Relaxed crystal structures

Mg2GaSbO6 (R3), relaxed in r2SCAN:
{"group": "R3", "cell": {"a": 5.124, "c": 13.675}, "sites": [["Mg", "3a", 0, 0, 0], ["Mg", "3a", 0, 0, 0.497], ["Ga", "3a", 0, 0, 0.2114], ["Sb", "3a", 0, 0, 0.7055], ["O", "9b", 0.0425, 0.6858, 0.2749], ["O", "9b", 0.0426, 0.3545, 0.7745]]}

Ca2GaSbO6 (R-3), relaxed in r2SCAN:
{"group": "R-3", "cell": {"a": 5.487, "c": 13.236}, "sites": [["Ca", "6c", 0, 0, 0.2495], ["Ga", "3a", 0, 0, 0], ["Sb", "3b", 0, 0, 0.5], ["O", "18f", 0.001, 0.423, 0.2504]]}

Ca2GaSbO6 (P21/c), relaxed in r2SCAN:
{"group": "P2_1/c", "cell": {"a": 5.403, "b": 5.511, "c": 9.382, "beta": 124.98}, "sites": [["Ca", "4e", 0.2378, 0.0477, 0.7492], ["Ga", "2a", 0, 0, 0], ["Sb", "2d", 0.5, 0, 0.5], ["O", "4e", 0.16, 0.2058, 0.4551], ["O", "4e", 0.2506, 0.7072, 0.4541], ["O", "4e", 0.3372, 0.0256, 0.25]]}

Mg2GaSbO6 (R3), relaxed in r2SCAN:
{"group": "R3", "cell": {"a": 5.113, "c": 13.948}, "sites": [["Mg", "3a", 0, 0, 0.36], ["Mg", "3a", 0, 0, 0.6456], ["Ga", "3a", 0, 0, 0.1522], ["Sb", "3a", 0, 0, 0.8521], ["O", "9b", 0.3111, 0.0154, 0.2518], ["O", "9b", 0.6912, 0.9862, 0.7583]]}
